Relaxed crystal structures

Cs2Bi8Se13 (P21/m), relaxed in r2SCAN+rVV10:
{"group": "P2_1/m", "cell": {"a": 13.819, "b": 4.163, "c": 25.091, "beta": 96.81}, "sites": [["Cs", "2e", 0.0792, 0.25, 0.1182], ["Cs", "2e", 0.7768, 0.25, 0.6391], ["Bi", "2e", 0.0761, 0.25, 0.5634], ["Bi", "2e", 0.3109, 0.25, 0.8301], ["Bi", "2e", 0.4508, 0.25, 0.5595], ["Bi", "2e", 0.4522, 0.25, 0.0704], ["Bi", "2e", 0.6252, 0.25, 0.7872], ["Bi", "2e", 0.6159, 0.25, 0.3084], ["Bi", "2e", 0.7741, 0.25, 0.0327], ["Bi", "2e", 0.9313, 0.25, 0.2674], ["Se", "2e", 0.0089, 0.25, 0.3721], ["Se", "2e", 0.0967, 0.25, 0.9765], ["Se", "2e", 0.243, 0.25, 0.7192], ["Se", "2e", 0.2549, 0.25, 0.2359], ["Se", "2e", 0.3982, 0.25, 0.9509], ["Se", "2e", 0.4, 0.25, 0.45], ["Se", "2e", 0.5276, 0.25, 0.6806], ["Se", "2e", 0.5349, 0.25, 0.1825], ["Se", "2e", 0.6872, 0.25, 0.9122], ["Se", "2e", 0.6905, 0.25, 0.4148], ["Se", "2e", 0.8205, 0.25, 0.1463], ["Se", "2e", 0.8904, 0.25, 0.514], ["Se", "2e", 0.9531, 0.25, 0.7616]]}

BiIrSe (P213), relaxed in r2SCAN+rVV10:
{"group": "P2_13", "cell": {"a": 6.319}, "sites": [["Bi", "4a", 0.37, 0.37, 0.37], ["Ir", "4a", 0.0137, 0.0137, 0.0137], ["Se", "4a", 0.6208, 0.6208, 0.6208]]}

BiSeCl (Pnma), relaxed in r2SCAN+rVV10:
{"group": "Pnma", "cell": {"a": 8.21, "b": 4.203, "c": 9.238}, "sites": [["Bi", "4c", 0.1891, 0.25, 0.0913], ["Se", "4c", 0.0291, 0.25, 0.83], ["Cl", "4c", 0.148, 0.25, 0.4324]]}

Cs3Bi7Se12 (Cm), relaxed in r2SCAN+rVV10:
{"group": "Cm", "cell": {"a": 27.339, "b": 4.199, "c": 13.262, "beta": 107.61}, "sites": [["Cs", "2a", 0, 0, 0], ["Cs", "2a", 0.2717, 0, 0.7462], ["Cs", "2a", 0.6141, 0, 0.3116], ["Bi", "2a", 0.1384, 0, 0.8854], ["Bi", "2a", 0.3207, 0, 0.4031], ["Bi", "2a", 0.3607, 0, 0.0935], ["Bi", "2a", 0.5544, 0, 0.6238], ["Bi", "2a", 0.7269, 0, 0.1418], ["Bi", "2a", 0.9163, 0, 0.6621], ["Bi", "2a", 0.9613, 0, 0.3578], ["Se", "2a", 0.0325, 0, 0.7569], ["Se", "2a", 0.0661, 0, 0.4746], ["Se", "2a", 0.2163, 0, 0.2927], ["Se", "2a", 0.2468, 0, 1.0058], ["Se", "2a", 0.4087, 0, 0.7932], ["Se", "2a", 0.44, 0, 0.4991], ["Se", "2a", 0.4715, 0, 0.2104], ["Se", "2a", 0.6194, 0, 0.0297], ["Se", "2a", 0.659, 0, 0.7477], ["Se", "2a", 0.8093, 0, 0.5466], ["Se", "2a", 0.8415, 0, 0.2596], ["Se", "2a", 0.8654, 0, 0.9599]]}

Bi3Se4Br (C2/m), relaxed in r2SCAN+rVV10:
{"group": "C2/m", "cell": {"a": 20.664, "b": 4.077, "c": 12.048, "beta": 114.8}, "sites": [["Bi", "4i", 0.09, 0, 0.4664], ["Bi", "4i", 0.1489, 0, 0.9116], ["Bi", "4i", 0.3271, 0, 0.7624], ["Se", "4i", 0.0755, 0, 0.2284], ["Se", "4i", 0.2538, 0, 0.1424], ["Se", "4i", 0.3111, 0, 0.4765], ["Se", "4i", 0.4168, 0, 0.0095], ["Br", "4i", 0.4558, 0, 0.3337]]}

Rb2Bi4Se7 (P21/m), relaxed in r2SCAN+rVV10:
{"group": "P2_1/m", "cell": {"a": 13.032, "b": 4.209, "c": 15.097, "beta": 92.96}, "sites": [["Rb", "2e", 0.0649, 0.25, 0.1874], ["Rb", "2e", 0.6762, 0.25, 0.6239], ["Bi", "2e", 0.3356, 0.25, 0.7206], ["Bi", "2e", 0.4395, 0.25, 0.126], ["Bi", "2e", 0.7707, 0.25, 0.0476], ["Bi", "2e", 0.8929, 0.25, 0.4297], ["Se", "2e", 0.0916, 0.25, 0.9631], ["Se", "2e", 0.2595, 0.25, 0.5408], ["Se", "2e", 0.4072, 0.25, 0.9157], ["Se", "2e", 0.5059, 0.25, 0.3049], ["Se", "2e", 0.7152, 0.25, 0.8541], ["Se", "2e", 0.8088, 0.25, 0.2407], ["Se", "2e", 0.9553, 0.25, 0.6136]]}

K2Bi8Se13 (C2/m), relaxed in r2SCAN+rVV10:
{"group": "C2/m", "cell": {"a": 27.205, "b": 4.165, "c": 12.14, "beta": 91.83}, "sites": [["K", "4i", 0.4135, 0, 0.4488], ["Bi", "4i", 0.0751, 0, 0.2057], ["Bi", "4i", 0.1888, 0, 0.9532], ["Bi", "4i", 0.2813, 0, 0.6329], ["Bi", "4i", 0.4411, 0, 0.121], ["Se", "2a", 0, 0, 0], ["Se", "4i", 0.111, 0, 0.7706], ["Se", "4i", 0.1405, 0, 0.3827], ["Se", "4i", 0.2544, 0, 0.1431], ["Se", "4i", 0.2915, 0, 0.4114], ["Se", "4i", 0.3703, 0, 0.929], ["Se", "4i", 0.4819, 0, 0.6975]]}

Pb7Bi4Se13 (C2/m), relaxed in r2SCAN+rVV10:
{"group": "C2/m", "cell": {"a": 14.072, "b": 4.229, "c": 23.654, "beta": 96.79}, "sites": [["Pb", "2a", 0, 0, 0], ["Pb", "4i", 0.1472, 0, 0.5414], ["Pb", "4i", 0.2611, 0, 0.2844], ["Pb", "4i", 0.4799, 0, 0.163], ["Bi", "4i", 0.2571, 0, 0.9138], ["Bi", "4i", 0.4407, 0, 0.6234], ["Se", "2d", 0, 0.5, 0.5], ["Se", "4i", 0.0784, 0, 0.6518], ["Se", "4i", 0.1207, 0, 0.1178], ["Se", "4i", 0.1514, 0, 0.8071], ["Se", "4i", 0.2082, 0, 0.408], ["Se", "4i", 0.3672, 0, 0.0402], ["Se", "4i", 0.3834, 0, 0.7314]]}
